Relaxed structures from a DFT study of interstitial H near the interface of amorphous HfO2 on amorphous InGaZn4O7

They can include metastable forms and reference structures, such as a clean host or a free molecule. Learned potentials proposed many of the starting structures, and made any amorphous part.

A periodic cell (Ga22HHf80In22O314Zn88, net moment 1 μB), relaxed in HSE06:
527
Lattice="11 11 0 -11 11 0 0 0 26.5684" pbc="T T T"
O -6.594 8.621 0.104
O 4.394 8.645 0.105
O -0.041 18.121 0.548
O 2.954 6.501 0.64
O -0.05 7.116 0.55
O 2.959 17.486 0.635
In 1.463 2.529 0.85
In 1.477 13.525 0.85
O -4.209 8.978 0.889
O 6.793 8.973 0.878
O -1.275 9.503 0.882
O -1.276 20.501 0.876
Zn 0.165 21.796 1.044
Zn -3.655 7.107 1.099
Zn 0.163 10.799 1.052
Zn -3.655 18.1 1.098
O -4.828 5.55 1.31
O -4.826 16.544 1.323
Zn -8.137 8.388 1.378
Zn 2.856 8.395 1.387
Zn -5.097 12.8 1.412
Zn 5.901 12.808 1.419
O 1.309 4.494 1.464
O -9.131 9.979 1.487
O 1.867 9.988 1.498
O -5.839 10.987 1.494
O 5.169 10.991 1.494
O 1.303 15.489 1.465
In -3.005 10.521 1.551
In 7.995 10.518 1.55
Zn 4.414 6.023 1.937
Zn 4.415 17.021 1.941
O -0.135 1.593 2.016
O -0.129 12.597 2.019
Zn -0.824 7.922 2.186
Zn -7.676 11.083 2.163
Zn 3.331 11.084 2.163
Zn -0.821 18.922 2.184
O -3.179 12.44 2.275
O 7.817 12.438 2.277
Zn -5.447 9.182 2.462
Zn 5.557 9.179 2.451
O -8.381 12.881 2.477
O 2.628 12.883 2.479
O -5.615 14.232 2.583
O 5.388 14.243 2.588
O -2.112 4.123 2.694
Zn -4.091 4.377 2.704
O -2.112 15.121 2.696
Zn -4.093 15.365 2.71
Ga -1.7 2.363 2.762
O -2.568 7.243 2.781
O -6.744 7.836 2.817
O 4.258 7.838 2.815
Ga -1.696 13.363 2.763
O -2.565 18.242 2.779
Zn 1.48 5.19 3.216
Zn 1.479 16.187 3.217
O 3.461 5.463 3.62
O -3.941 9.965 3.559
O 7.061 9.961 3.554
O 3.459 16.463 3.62
Zn 0.985 1.86 3.723
O 0.113 6.506 3.671
Zn 0.989 12.859 3.723
In -7.268 14.227 3.738
In 3.735 14.229 3.743
O 0.114 17.505 3.67
O -0.724 9.166 3.927
O -0.725 20.166 3.925
O -7.012 10.576 4.007
O 3.991 10.576 4.007
In -1.965 5.703 4.129
In -1.966 16.702 4.128
O 1.729 3.548 4.437
Zn -2.788 8.66 4.403
Zn 8.212 8.657 4.399
Zn -5.216 11.225 4.395
Zn 5.787 11.222 4.393
O 1.73 14.546 4.439
O -1.039 1.876 4.496
Ga 3.697 7.132 4.504
O -1.039 12.876 4.498
Ga 3.693 18.131 4.507
O -3.924 4.884 4.626
O 2.211 8.344 4.616
O -3.924 15.881 4.628
O 2.208 19.344 4.616
Zn -0.859 10.939 4.724
Zn 10.141 10.938 4.722
Ga 0.416 7.944 4.787
Ga 0.414 18.943 4.787
O -5.995 13.084 5.043
O 5.007 13.082 5.042
O -9.717 11.313 5.101
O 1.285 11.313 5.101
Ga -8.257 10.042 5.18
Ga 2.745 10.043 5.179
Zn -4.65 14.374 5.508
Zn 6.352 14.375 5.504
O -2.734 7.195 5.668
O -5.945 7.415 5.687
O 5.056 7.414 5.687
O -2.734 18.194 5.667
Zn 1.012 4.664 5.934
O -0.985 4.95 5.863
Zn 1.013 15.665 5.935
O -0.985 15.95 5.863
Zn -1.449 3.052 6.097
Zn -4.487 6.152 6.088
O -2.093 10.442 6.125
O 8.909 10.444 6.124
Zn -1.449 14.052 6.097
Zn -4.486 17.151 6.089
O 2.281 6.035 6.407
O -4.981 10.864 6.38
O 6.021 10.864 6.378
O 2.285 17.038 6.402
O 0.053 7.933 6.578
O 0.053 18.933 6.578
Ga 1.187 1.341 6.664
Ga 1.187 12.343 6.663
O -3.241 13.431 6.746
O 7.76 13.431 6.745
Zn -5.646 9 6.772
Zn 5.356 9 6.771
Zn -6.335 12.306 6.775
Zn 4.666 12.304 6.773
O 0.436 2.971 6.935
O -7.665 9.565 6.886
O 3.34 9.57 6.884
O 0.437 13.972 6.936
O -5.646 15.529 6.907
O 5.354 15.529 6.904
Ga -3.317 11.521 6.953
Ga 7.685 11.522 6.952
In -1.551 6.564 7.323
In -1.551 17.564 7.323
Zn -0.83 9.565 7.367
O -8.15 12.158 7.429
O 2.85 12.16 7.429
Zn -0.831 20.565 7.366
Zn 3.686 5.279 7.508
Zn 3.688 16.28 7.508
Zn 1.912 7.565 7.633
Zn 1.918 18.57 7.629
O 0.15 0.26 7.734
O 0.149 11.263 7.732
O -3.373 5.534 8
O -3.372 16.534 8.001
O -4.661 8.348 8.371
O 6.338 8.349 8.371
In -4.423 14.669 8.436
In 6.577 14.669 8.434
Ga -8.335 10.449 8.475
Ga 2.666 10.45 8.473
O -5.751 13.026 8.506
O 5.25 13.026 8.504
Zn 0.644 3.89 8.727
O -0.322 5.579 8.734
Zn 0.645 14.891 8.728
O -0.322 16.579 8.736
O -1.61 8.39 8.757
O -3.297 11.263 8.759
O 7.704 11.264 8.758
O -1.611 19.39 8.756
O 2.606 4.132 8.938
O 3.504 6.883 8.894
O 1.483 9.057 8.85
O 2.606 15.134 8.937
O 3.506 17.884 8.892
O 1.484 20.056 8.853
Zn -7.676 13.343 9.22
Zn 3.324 13.344 9.217
Ga 0.259 0.915 9.459
Zn -6.37 8.354 9.486
Zn 4.629 8.354 9.484
Ga 0.258 11.916 9.458
In -4.264 6.464 9.622
O -6.802 10.25 9.608
O 4.197 10.251 9.607
Zn -5.256 11.537 9.622
Zn 5.742 11.539 9.621
In -4.263 17.464 9.623
O -0.3 2.584 9.82
In -3.297 9.344 9.807
In 7.702 9.345 9.807
O -8.946 11.752 9.847
O 2.053 11.752 9.846
O -0.301 13.585 9.819
O -5.637 15.894 10.047
O 5.363 15.895 10.046
In -0.061 8.939 10.291
In -0.063 19.936 10.29
O -0.874 10.868 10.395
O 10.128 10.866 10.395
Zn -2.74 12.355 10.437
Zn 8.258 12.356 10.437
O -3.628 14.123 10.407
O 7.371 14.124 10.406
In 3.317 5.497 10.474
Ga -0.728 5.925 10.466
In 3.317 16.499 10.474
Ga -0.729 16.925 10.468
O -2.572 6.12 10.884
O -4.936 7.989 10.872
O 6.062 7.988 10.872
O -2.573 17.12 10.887
O -6.918 13.083 11.05
O 4.082 13.084 11.047
O 0.514 7.128 11.075
O -4.091 10.983 11.096
O 6.907 10.983 11.095
O 0.511 18.128 11.08
Zn -5.424 14.342 11.372
Zn 5.576 14.344 11.372
O -2.069 8.866 11.491
In -7.667 10.978 11.541
In 3.332 10.977 11.539
O -2.071 19.866 11.49
Zn -2.576 4.27 11.637
Zn -2.576 15.269 11.639
O -0.578 4.557 11.712
O -0.578 15.557 11.714
Zn -0.233 2.629 11.778
Zn -0.234 13.629 11.777
O -9.399 9.806 11.943
O 1.599 9.804 11.938
O 2.3 4.601 12.091
O 3.711 6.908 12.087
O 2.301 15.604 12.091
O 3.71 17.912 12.083
Zn 2.053 7.953 12.171
Zn -1.581 10.617 12.244
Zn 9.421 10.616 12.243
Zn 2.053 18.955 12.174
O -1.918 12.599 12.296
O 9.082 12.599 12.294
Zn -8.248 13.671 12.405
Zn 2.752 13.671 12.403
Zn -2.7 7.388 12.552
Ga -5.836 7.95 12.585
Ga 5.164 7.949 12.583
O -6.286 9.738 12.593
O 4.712 9.737 12.591
Zn -2.7 18.389 12.553
Zn -4.628 10.786 12.946
Zn 6.369 10.786 12.944
O 1.024 1.836 12.976
O 1.024 12.836 12.974
Zn 0.55 5.452 13.078
Zn 0.554 16.453 13.077
O -5.855 15.013 13.173
O 5.145 15.015 13.173
O -4.458 7.032 13.43
O 6.541 7.032 13.431
O -7.276 11.94 13.461
O 3.723 11.94 13.459
O -2.821 4.101 13.56
Zn 3.482 5.112 13.63
O -2.82 15.102 13.564
Zn 3.481 16.111 13.635
Zn -9.953 10.863 13.697
Zn 1.045 10.863 13.694
O 1.387 7.123 13.782
O -4.459 12.62 13.783
O 6.54 12.62 13.782
O 1.39 18.123 13.785
O -1.449 6.659 13.886
O -0.8 9.974 13.882
Ga -2.731 13.273 13.864
Ga 8.268 13.274 13.861
O -1.45 17.661 13.889
O -0.799 20.974 13.882
Zn -4.51 5.087 13.981
Zn -4.51 16.088 13.98
Zn -0.259 8.123 14.339
O -3.832 9.595 14.288
O 7.165 9.596 14.287
Zn -0.256 19.123 14.34
O 2.956 3.201 14.408
O 2.954 14.2 14.405
O -0.073 4.266 14.64
Zn -6.927 10.264 14.614
Zn 4.071 10.265 14.613
O -0.073 15.268 14.639
O -6.487 8.206 14.73
O 4.512 8.207 14.731
Hf -6.193 13.237 14.68
Hf 4.806 13.238 14.679
O -8.817 9.728 14.903
O 2.181 9.727 14.896
Hf 1.135 2.691 14.985
Hf 1.133 13.691 14.983
O -1.7 12.53 15.188
O 9.298 12.528 15.184
Hf -1.721 5.261 15.354
O 3.101 5.76 15.445
Hf 2.572 7.717 15.424
Hf -2.259 10.33 15.379
Hf 8.738 10.332 15.376
Hf -1.721 16.26 15.353
O 3.1 16.759 15.449
Hf 2.574 18.716 15.431
Hf -4.492 7.848 15.532
Hf 6.505 7.849 15.532
O -3.731 5.896 15.616
O -10.03 11.859 15.599
O 0.972 11.859 15.596
O -3.733 16.897 15.617
O -6.231 11.695 16.021
O 4.769 11.696 16.02
O -5.894 14.774 16.039
O 5.1 14.77 16.04
O -2.528 8.349 16.113
O -2.531 19.351 16.111
O -2.806 3.765 16.236
O 0.641 7.95 16.162
O -2.806 14.765 16.238
O 0.641 18.954 16.165
O -0.755 10 16.626
O -3.466 11.467 16.55
O 7.534 11.465 16.552
O -0.758 21.004 16.624
O 1.825 3.311 16.809
O 1.826 14.31 16.805
Hf -9.699 10.276 16.867
Hf 1.303 10.278 16.865
O -5.608 6.574 17.017
O 5.388 6.573 17.019
O -5.128 9.107 17.008
O 5.869 9.107 17.009
Hf 3.379 4.629 17.121
O -1.179 6.03 17.134
Hf 3.385 15.621 17.123
O -1.178 17.032 17.135
O -8.101 8.766 17.2
O 2.893 8.77 17.192
Hf -2.273 13.07 17.228
Hf 8.728 13.07 17.225
Hf -4.404 4.714 17.376
Hf -4.409 15.71 17.368
Hf -0.906 8.04 17.469
Hf -0.916 19.046 17.464
Hf -5.154 11.072 17.666
Hf 5.844 11.074 17.667
O -0.754 3.509 18.053
O -9.069 11.699 18.079
O 1.939 11.698 18.076
O -0.749 14.509 18.053
Hf -6.523 7.925 18.189
Hf 4.469 7.933 18.183
O -0.859 1.032 18.304
O 2.972 6.221 18.31
O -0.85 12.035 18.295
O -3.759 13.864 18.334
O 7.239 13.854 18.328
O 2.987 17.219 18.313
Hf 0.898 2.302 18.515
Hf 0.908 13.302 18.51
O -6.121 15.258 18.495
O 4.886 15.259 18.498
O 0.32 9.399 18.648
O 0.311 20.396 18.648
O -3.318 5.803 18.743
O -3.312 16.811 18.74
O -2.254 8.666 18.919
O -2.262 19.655 18.921
O -6.265 9.876 18.967
O 4.718 9.887 18.96
O -3.505 11.292 19.008
O 7.488 11.28 19.013
O 2.312 3.795 19.208
Hf -1.45 5.091 19.187
O -5.92 12.481 19.204
O 5.089 12.485 19.214
O 2.327 14.793 19.2
Hf -1.429 16.096 19.181
O 0.305 6.867 19.338
O 0.328 17.86 19.335
Hf -1.639 10.605 19.568
Hf 9.351 10.595 19.569
O -5.358 7.424 19.834
O 5.615 7.444 19.83
Hf 1.85 5.678 20.076
Hf -6.831 14.215 20.078
Hf 4.185 14.222 20.087
Hf 1.864 16.674 20.071
Hf -3.335 7.685 20.297
Hf -3.797 12.977 20.317
Hf 7.201 12.974 20.316
Hf -3.347 18.65 20.292
O -2.348 3.618 20.368
Hf 1.063 8.762 20.369
O -2.35 14.638 20.377
Hf 1.063 19.752 20.366
O 0.625 1.991 20.52
O 0.632 12.991 20.514
O 2.756 7.57 20.607
O -8.609 10.293 20.562
O 2.395 10.3 20.576
Hf -6.652 10.961 20.553
Hf 4.352 10.966 20.557
O 2.767 18.565 20.609
O -0.054 4.672 20.724
O -0.041 15.658 20.718
O -2.016 12.124 20.84
H -4.121 16.46 20.801
O -2.013 6.393 20.924
O 8.976 12.106 20.85
O -1.945 17.422 20.891
O -0.126 10.337 21.052
O -5.123 14.396 21.102
O 5.895 14.405 21.106
O -0.129 21.326 21.053
O 3.569 4.993 21.172
O -7.681 12.652 21.174
O 3.327 12.659 21.181
O 3.567 15.981 21.188
O -2.647 9.513 21.285
O 8.338 9.496 21.293
O -4.846 11.509 21.42
O 6.158 11.507 21.431
Hf -0.997 2.721 21.569
Hf -0.983 13.734 21.562
Hf -6.306 7.386 21.666
Hf 4.677 7.388 21.67
Hf -9.426 11.695 21.832
Hf 1.577 11.708 21.838
O -6.288 9.44 21.892
O 4.723 9.437 21.887
O -0.052 7.987 22.067
O -0.044 18.99 22.075
O 6.707 7.94 22.153
O -4.287 7.984 22.155
O 1.409 5.954 22.308
O 1.403 16.949 22.304
Hf -0.765 5.881 22.447
Hf -0.764 16.89 22.443
O -5.253 5.885 22.636
O 5.638 5.885 22.736
Hf -4.406 10.038 22.712
Hf 6.612 10.013 22.693
O -3.164 13.528 22.654
O 7.855 13.536 22.657
Hf -1.119 9.864 22.847
Hf -1.12 20.857 22.848
O -0.153 1.158 22.94
O -0.161 12.163 22.939
Hf -4.451 15.084 22.943
O 1.765 3.293 22.995
O -9.358 9.727 23.009
O 1.617 9.736 23.014
O 1.725 14.273 22.973
Hf 6.54 15.069 22.961
Hf 2.992 4.71 23.135
Hf 2.952 15.69 23.136
O -0.689 3.937 23.185
O -0.716 14.949 23.188
O -2.717 5.488 23.426
O 3.54 7.327 23.359
O -2.752 16.511 23.376
O 3.561 18.275 23.351
Hf 1.516 7.721 23.469
O 8.281 10.887 23.546
Hf 1.532 18.714 23.467
O -2.719 10.891 23.55
O -6.367 14.476 23.623
O 4.617 14.493 23.625
O -2.17 8.279 23.791
O -8.649 12.006 23.776
O 2.352 12.007 23.781
O -2.183 19.286 23.803
Hf -3.882 7.075 24.089
Hf -3.897 18.075 24.113
O -5.269 11.588 24.222
O 5.728 11.609 24.237
Hf 0.557 2.477 24.481
O -0.044 6.72 24.481
O -4.944 8.887 24.488
O 6.056 8.897 24.481
Hf 0.538 13.473 24.488
O -0.045 17.725 24.474
Hf -3.251 12.517 24.632
Hf 7.761 12.511 24.634
O -0.224 9.671 24.738
O -0.212 20.661 24.73
Hf -6.943 12.895 24.844
Hf 4.059 12.895 24.848
Zn -1.853 4.137 24.877
O 2.472 5.691 24.856
O -3.81 14.605 24.939
Zn -1.861 15.144 24.883
O 2.454 16.69 24.852
Hf -9.157 10.442 24.994
Hf 1.835 10.445 24.999
O 7.179 14.577 24.95
O -1.454 2.11 25.088
O -1.465 13.107 25.091
O -5.399 6.12 25.244
O 5.599 6.152 25.301
O 2.129 8.425 25.29
O 2.155 19.42 25.278
Hf -7.084 7.167 25.45
Hf 3.906 7.188 25.455
O 2.409 2.899 25.611
Hf -1.15 8.099 25.644
O 2.393 13.913 25.596
Hf -1.149 19.097 25.643
O 0.001 4.108 25.734
O -7.33 11.028 25.736
O 3.662 11.037 25.744
O -0.016 15.115 25.73
O -2.805 6.994 25.904
O -2.793 17.969 25.906
O 0.818 0.886 26.043
Hf -5.433 10.192 26.039
Hf 5.566 10.204 26.036
O 0.813 11.892 26.047
Zn 5.913 15.406 26.249
O -3.71 11.392 26.296
O 7.297 11.391 26.296
Zn -5.084 15.411 26.251
Hf 1.096 5.651 26.392
O -5.863 13.605 26.351
O 5.106 13.614 26.37
Hf 1.092 16.646 26.395
